Relaxed structures: C2/m Ni3Sn4(100) on P63/mmc Pr(0001)

4 cells of Ni3Sn4(100) on 7 of Pr(0001), with [01-1] along [1-100]; the film is strained by +2.2% and −2.0% in the plane and +0.1% along its normal. The learned potential PET-MAD placed the film on the substrate, for up to three pairs of terminations. DFT then relaxed up to 6 Å on each side of the interface, with the rest of the substrate held and the rest of the film rigid, and the same atoms of each slab alone.

The interface (24 Ni, 28 Pr and 32 Sn atoms), relaxed in r2SCAN+rVV10:
84
Lattice="0 6.4556 0 -13.045 -3.2278 0 0 0 34.56" pbc="T T F"
Pr -13.04 -1.082 6.655
Pr -9.313 -1.082 6.655
Pr -5.586 -1.082 6.655
Pr -11.176 2.146 6.655
Pr -7.449 2.146 6.655
Pr -3.722 2.146 6.655
Pr -1.859 5.374 6.655
Pr -11.172 -0.009 9.441
Pr -7.445 -0.009 9.441
Pr -3.718 -0.009 9.441
Pr -13.036 3.219 9.441
Pr -9.308 3.219 9.441
Pr -5.581 3.219 9.441
Pr -1.854 3.219 9.441
Pr -13.017 0.901 12.342
Pr -11.022 -2.052 12.37
Pr -5.555 1.013 12.439
Pr -7.431 4.406 12.392
Pr -3.492 4.404 12.377
Pr -1.909 1.083 12.599
Pr -9.416 1.198 12.685
Pr -12.431 2.882 15.011
Pr -5.304 3.406 14.989
Pr -7.504 0.551 15.642
Pr -11.395 -0.4 15.801
Pr -1.668 3.293 15.791
Pr -8.745 3.639 15.756
Pr -3.965 -0.212 16.007
Ni -10.063 1.637 17.104
Ni -0.423 0.964 17.157
Ni -6.478 -1.073 17.307
Ni -3.836 3.51 17.363
Sn -12.551 1.901 18.027
Sn -6.253 3.007 18.001
Sn -9.136 -0.595 18.157
Sn -2.627 1.373 18.283
Sn -12.302 -1.095 19.058
Sn -9.111 2.905 19.102
Sn -2.507 4.645 19.107
Sn -5.711 0.381 19.155
Ni -10.697 0.912 19.695
Ni -7.407 -1.559 19.806
Ni -0.855 0.172 19.801
Ni -4.209 2.551 19.861
Ni -9.985 -1.451 20.528
Ni -3.434 0.17 20.531
Ni -6.73 2.507 20.5
Ni -0.195 4.229 20.473
Sn -8.352 0.574 21.028
Sn -11.6 3.019 21.014
Sn -5.09 4.607 21.046
Sn -1.821 2.256 21.065
Sn -11.411 0.051 22.174
Sn -4.89 1.635 22.225
Sn -8.141 4.048 22.187
Sn -1.614 5.691 22.198
Ni -10.617 -2.286 23.037
Ni -4.094 -0.672 23.037
Ni -7.355 1.748 23.037
Ni -0.833 3.362 23.037
Sn -6.553 -0.542 23.913
Sn -0.031 1.072 23.913
Sn -9.815 1.879 23.913
Sn -3.292 3.493 23.913
Sn -9.656 -1.162 25.083
Sn -3.133 0.452 25.083
Sn -12.917 1.259 25.083
Sn -6.395 2.873 25.083
Ni -8.03 0.897 25.522
Ni -1.507 2.511 25.522
Ni -11.291 3.318 25.522
Ni -4.769 4.932 25.522
Ni -7.341 -1.501 26.265
Ni -0.818 0.113 26.265
Ni -10.602 0.92 26.265
Ni -4.079 2.534 26.265
Sn -12.212 -1.055 27.042
Sn -5.689 0.559 27.042
Sn -8.95 2.98 27.042
Sn -2.428 4.594 27.042
Sn -8.701 0.039 27.973
Sn -2.179 1.653 27.973
Sn -11.963 2.46 27.973
Sn -5.44 4.074 27.973

The strained slab of C2/m Ni3Sn4(100) alone (24 Ni and 32 Sn atoms), relaxed in r2SCAN+rVV10:
56
Lattice="0 6.4556 0 -13.045 -3.2278 0 0 0 24" pbc="T T F"
Ni -6.951 -0.754 6.742
Ni -0.431 0.862 6.742
Ni -10.214 1.666 6.742
Ni -3.689 3.281 6.741
Sn -9.341 -0.562 7.335
Sn -2.821 1.051 7.335
Sn -12.603 1.861 7.336
Sn -6.079 3.473 7.335
Sn -12.29 -1.022 8.399
Sn -5.769 0.591 8.4
Sn -9.029 3.012 8.399
Sn -2.507 4.625 8.401
Ni -7.429 -1.412 9.133
Ni -0.906 0.202 9.133
Ni -10.69 1.009 9.133
Ni -4.168 2.623 9.133
Ni -9.983 -1.38 9.77
Ni -3.46 0.234 9.771
Ni -6.722 2.655 9.77
Ni -0.199 4.268 9.771
Sn -8.357 0.689 10.313
Sn -1.833 2.302 10.313
Sn -11.617 3.11 10.312
Sn -5.095 4.723 10.313
Sn -11.425 0.11 11.487
Sn -4.902 1.724 11.487
Sn -8.163 4.145 11.486
Sn -1.641 5.759 11.487
Ni -10.636 -2.207 12.315
Ni -4.113 -0.593 12.315
Ni -7.374 1.828 12.315
Ni -0.852 3.442 12.315
Sn -6.572 -0.462 13.191
Sn -0.05 1.152 13.191
Sn -9.834 1.958 13.191
Sn -3.311 3.572 13.191
Sn -9.675 -1.083 14.361
Sn -3.152 0.531 14.361
Sn -12.936 1.338 14.361
Sn -6.414 2.952 14.361
Ni -8.049 0.977 14.8
Ni -1.526 2.591 14.8
Ni -11.31 3.398 14.8
Ni -4.787 5.011 14.8
Ni -7.359 -1.422 15.544
Ni -0.837 0.192 15.544
Ni -10.621 0.999 15.544
Ni -4.098 2.613 15.544
Sn -12.231 -0.975 16.321
Sn -5.708 0.638 16.321
Sn -8.969 3.059 16.321
Sn -2.447 4.673 16.321
Sn -8.72 0.119 17.252
Sn -2.198 1.733 17.252
Sn -11.982 2.54 17.252
Sn -5.459 4.154 17.252

The interface (24 Ni, 28 Pr and 32 Sn atoms), relaxed in r2SCAN+rVV10:
84
Lattice="0 6.4556 0 -13.045 -3.2278 0 0 0 34.56" pbc="T T F"
Pr -13.04 -1.082 6.589
Pr -9.313 -1.082 6.589
Pr -5.586 -1.082 6.589
Pr -11.176 2.146 6.589
Pr -7.449 2.146 6.589
Pr -3.722 2.146 6.589
Pr -1.859 5.374 6.589
Pr -11.172 -0.009 9.375
Pr -7.445 -0.009 9.375
Pr -3.718 -0.009 9.375
Pr -13.036 3.219 9.375
Pr -9.308 3.219 9.375
Pr -5.581 3.219 9.375
Pr -1.854 3.219 9.375
Pr -1.76 0.915 12.218
Pr -9.404 0.932 12.35
Pr -5.822 1.221 12.299
Pr -12.756 1.273 12.277
Pr -3.921 4.155 12.255
Pr -7.362 4.55 12.444
Pr -11.303 -1.96 13.246
Pr -1.731 3.554 14.513
Pr -3.794 0.046 14.612
Pr -8.46 2.642 14.762
Pr -7.474 -0.65 16.177
Pr -11.317 1.048 16.151
Pr -0.837 0.715 16.326
Pr -4.83 2.926 16.288
Sn -10.74 -1.988 17.221
Sn -4.473 -0.244 17.632
Sn -1.204 3.837 17.577
Sn -7.688 2.198 17.709
Ni -2.839 1.752 18.225
Ni -9.396 0.126 18.271
Ni -12.617 2.53 18.374
Ni -6.107 4.196 18.435
Ni -11.928 0.096 18.944
Ni -8.674 4.222 18.95
Ni -2.146 5.831 19.003
Ni -5.421 1.778 19.075
Sn -10.311 2.233 19.407
Sn -7.092 -0.186 19.524
Sn -0.521 1.416 19.483
Sn -3.762 3.81 19.466
Sn -10.169 -0.844 20.616
Sn -3.61 0.795 20.66
Sn -6.902 3.219 20.724
Sn -0.361 4.796 20.668
Ni -12.605 -0.709 21.518
Ni -6.09 0.911 21.543
Ni -9.359 3.329 21.495
Ni -2.818 4.944 21.512
Sn -8.582 0.993 22.347
Sn -2.036 2.62 22.356
Sn -11.816 3.433 22.36
Sn -5.284 5.06 22.37
Sn -8.357 -1.962 23.523
Sn -1.834 -0.348 23.523
Sn -11.618 0.459 23.523
Sn -5.096 2.073 23.523
Ni -6.747 0.061 24.031
Ni -0.224 1.675 24.031
Ni -10.008 2.482 24.031
Ni -3.485 4.096 24.031
Ni -9.286 0.121 24.808
Ni -2.763 1.735 24.808
Ni -12.547 2.542 24.808
Ni -6.025 4.156 24.808
Sn -10.941 -1.897 25.352
Sn -4.418 -0.283 25.352
Sn -7.679 2.138 25.352
Sn -1.157 3.752 25.352
Sn -7.415 -0.775 26.56
Sn -0.892 0.839 26.56
Sn -10.676 1.646 26.56
Sn -4.154 3.26 26.56
Ni -9.919 -0.728 27.229
Ni -3.396 0.885 27.229
Ni -6.658 3.306 27.229
Ni -0.135 4.92 27.229
Sn -12.261 -0.485 28.145
Sn -5.739 1.129 28.145
Sn -9 3.549 28.145
Sn -2.477 5.163 28.145

The strained slab of C2/m Ni3Sn4(100) alone (24 Ni and 32 Sn atoms), relaxed in r2SCAN+rVV10:
56
Lattice="0 6.4556 0 -13.045 -3.2278 0 0 0 24" pbc="T T F"
Sn -11.156 -1.941 6.829
Sn -4.634 -0.327 6.829
Sn -7.895 2.094 6.829
Sn -1.372 3.708 6.829
Ni -9.571 -0.006 7.516
Ni -3.048 1.607 7.516
Ni -12.832 2.414 7.516
Ni -6.309 4.028 7.516
Ni -12.14 0.05 8.195
Ni -5.618 1.664 8.195
Ni -8.879 4.085 8.195
Ni -2.357 5.698 8.195
Sn -7.256 -0.335 8.486
Sn -0.734 1.279 8.486
Sn -10.518 2.086 8.486
Sn -3.995 3.7 8.486
Sn -10.36 -0.943 9.829
Sn -3.838 0.67 9.829
Sn -7.099 3.091 9.829
Sn -0.577 4.705 9.829
Ni -12.834 -0.845 10.614
Ni -6.311 0.769 10.614
Ni -9.572 3.19 10.614
Ni -3.05 4.803 10.614
Sn -8.78 0.877 11.461
Sn -2.258 2.491 11.461
Sn -12.042 3.298 11.461
Sn -5.519 4.911 11.461
Sn -8.587 -2.108 12.634
Sn -2.064 -0.494 12.634
Sn -11.848 0.313 12.634
Sn -5.325 1.927 12.634
Ni -6.976 -0.084 13.142
Ni -0.454 1.53 13.142
Ni -10.238 2.337 13.142
Ni -3.715 3.95 13.142
Ni -9.516 -0.024 13.919
Ni -2.993 1.589 13.919
Ni -12.777 2.396 13.919
Ni -6.255 4.01 13.919
Sn -11.171 -2.043 14.463
Sn -4.648 -0.429 14.463
Sn -7.909 1.992 14.463
Sn -1.387 3.606 14.463
Sn -7.645 -0.92 15.671
Sn -1.122 0.694 15.671
Sn -10.906 1.501 15.671
Sn -4.384 3.114 15.671
Ni -10.149 -0.874 16.34
Ni -3.626 0.74 16.34
Ni -6.888 3.16 16.34
Ni -0.365 4.774 16.34
Sn -12.491 -0.631 17.256
Sn -5.968 0.983 17.256
Sn -9.23 3.404 17.256
Sn -2.707 5.018 17.256

The interface (24 Ni, 28 Pr and 32 Sn atoms), relaxed in r2SCAN+rVV10:
84
Lattice="0 6.4556 0 -13.045 -3.2278 0 0 0 34.56" pbc="T T F"
Pr -13.04 -1.082 6.626
Pr -9.313 -1.082 6.626
Pr -5.586 -1.082 6.626
Pr -11.176 2.146 6.626
Pr -7.449 2.146 6.626
Pr -3.722 2.146 6.626
Pr -1.859 5.374 6.626
Pr -11.172 -0.009 9.412
Pr -7.445 -0.009 9.412
Pr -3.718 -0.009 9.412
Pr -13.036 3.219 9.412
Pr -9.308 3.219 9.412
Pr -5.581 3.219 9.412
Pr -1.854 3.219 9.412
Pr -5.752 1.173 11.995
Pr -9.193 1.225 12.33
Pr -3.749 3.983 12.372
Pr -11.123 -2.422 12.45
Pr -1.467 1.326 12.496
Pr -7.475 -1.841 12.689
Pr -0.288 4.525 13.279
Pr -3.689 0.027 14.324
Pr -6.273 2.447 14.721
Pr -10.812 -0.296 14.916
Pr -9.74 2.68 16.192
Pr -3.302 3.538 16.378
Pr -6.804 -0.573 16.498
Pr -0.319 0.826 16.483
Sn -12.914 1.011 16.905
Sn -3.268 0.538 17.404
Sn -9.63 -0.741 17.718
Sn -6.327 3.095 17.712
Ni -1.999 4.96 18.328
Ni -12.004 -0.822 18.452
Ni -5.45 0.921 18.555
Ni -8.655 3.48 18.61
Sn -1.392 2.619 19.209
Sn -11.187 3.314 19.189
Sn -7.901 1.053 19.312
Sn -4.596 5.057 19.267
Sn -1.11 6.142 20.346
Sn -10.932 0.444 20.396
Sn -4.358 2.095 20.462
Sn -7.602 4.55 20.544
Ni -12.555 -1.538 20.903
Ni -9.3 2.509 20.94
Ni -2.751 4.129 20.856
Ni -5.998 0.094 20.977
Ni -2.029 1.764 21.726
Ni -11.836 2.553 21.701
Ni -8.588 0.171 21.773
Ni -5.264 4.192 21.777
Sn -10.239 -1.869 22.232
Sn -3.641 -0.261 22.24
Sn -0.44 3.79 22.222
Sn -6.94 2.156 22.272
Sn -6.743 -0.805 23.424
Sn -0.221 0.809 23.424
Sn -10.004 1.616 23.424
Sn -3.482 3.23 23.424
Ni -9.21 -0.693 24.236
Ni -2.688 0.921 24.236
Ni -12.471 1.728 24.236
Ni -5.949 3.342 24.236
Sn -11.677 -0.576 25.067
Sn -5.154 1.038 25.067
Sn -8.416 3.458 25.067
Sn -1.893 5.072 25.067
Sn -8.291 0.376 26.393
Sn -1.769 1.99 26.393
Sn -11.552 2.797 26.393
Sn -5.03 4.411 26.393
Ni -9.928 -1.603 26.672
Ni -3.406 0.011 26.672
Ni -6.667 2.431 26.672
Ni -0.144 4.045 26.672
Ni -12.492 -1.546 27.356
Ni -5.97 0.068 27.356
Ni -9.231 2.489 27.356
Ni -2.709 4.102 27.356
Sn -10.894 0.381 28.133
Sn -4.371 1.995 28.133
Sn -7.633 4.416 28.133
Sn -1.11 6.03 28.133

The strained slab of C2/m Ni3Sn4(100) alone (24 Ni and 32 Sn atoms), relaxed in r2SCAN+rVV10:
56
Lattice="0 6.4556 0 -13.045 -3.2278 0 0 0 24" pbc="T T F"
Sn -9.555 -0.948 6.742
Sn -3.033 0.665 6.742
Sn -12.816 1.472 6.742
Sn -6.294 3.086 6.742
Ni -11.905 -0.7 7.654
Ni -5.383 0.914 7.654
Ni -8.644 3.335 7.654
Ni -2.122 4.949 7.654
Sn -7.917 0.923 8.342
Sn -1.395 2.537 8.342
Sn -11.179 3.344 8.342
Sn -4.656 4.957 8.342
Sn -10.896 0.45 9.57
Sn -4.374 2.064 9.57
Sn -7.635 4.485 9.57
Sn -1.112 6.099 9.57
Ni -12.558 -1.575 10.032
Ni -6.035 0.038 10.032
Ni -9.297 2.459 10.032
Ni -2.774 4.073 10.032
Ni -8.566 0.113 10.887
Ni -2.044 1.727 10.887
Ni -11.828 2.534 10.887
Ni -5.305 4.148 10.887
Sn -10.226 -1.918 11.355
Sn -3.704 -0.304 11.355
Sn -6.965 2.116 11.355
Sn -0.442 3.73 11.355
Sn -6.761 -0.853 12.551
Sn -0.238 0.761 12.551
Sn -10.022 1.568 12.551
Sn -3.5 3.182 12.551
Ni -9.228 -0.741 13.362
Ni -2.705 0.873 13.362
Ni -12.489 1.68 13.362
Ni -5.967 3.294 13.362
Sn -11.695 -0.624 14.194
Sn -5.173 0.99 14.194
Sn -8.434 3.411 14.194
Sn -1.911 5.025 14.194
Sn -8.309 0.328 15.519
Sn -1.787 1.942 15.519
Sn -11.57 2.749 15.519
Sn -5.048 4.363 15.519
Ni -9.946 -1.651 15.798
Ni -3.424 -0.037 15.798
Ni -6.685 2.384 15.798
Ni -0.163 3.998 15.798
Ni -12.511 -1.594 16.482
Ni -5.988 0.02 16.482
Ni -9.249 2.441 16.482
Ni -2.727 4.055 16.482
Sn -10.912 0.334 17.259
Sn -4.389 1.948 17.259
Sn -7.651 4.368 17.259
Sn -1.128 5.982 17.259
